Relaxed crystal structures

Pm2Ag (P4/mmm), relaxed in r2SCAN:
{"group": "P4/mmm", "cell": {"a": 3.699, "c": 12.577}, "sites": [["Pm", "1a", 0, 0, 0], ["Pm", "1d", 0.5, 0.5, 0.5], ["Pm", "2g", 0, 0, 0.2943], ["Ag", "2h", 0.5, 0.5, 0.1487]]}

Sc5As2 (C2/c), no spin, relaxed in r2SCAN:
{"group": "C2/c", "cell": {"a": 14.64, "b": 5.889, "c": 7.018, "beta": 97.13}, "sites": [["Sc", "4e", 0, 0.1258, 0.25], ["Sc", "8f", 0.0923, 0.3968, 0.9245], ["Sc", "8f", 0.2268, 0.0927, 0.3163], ["As", "8f", 0.1063, 0.1755, 0.5874]]}
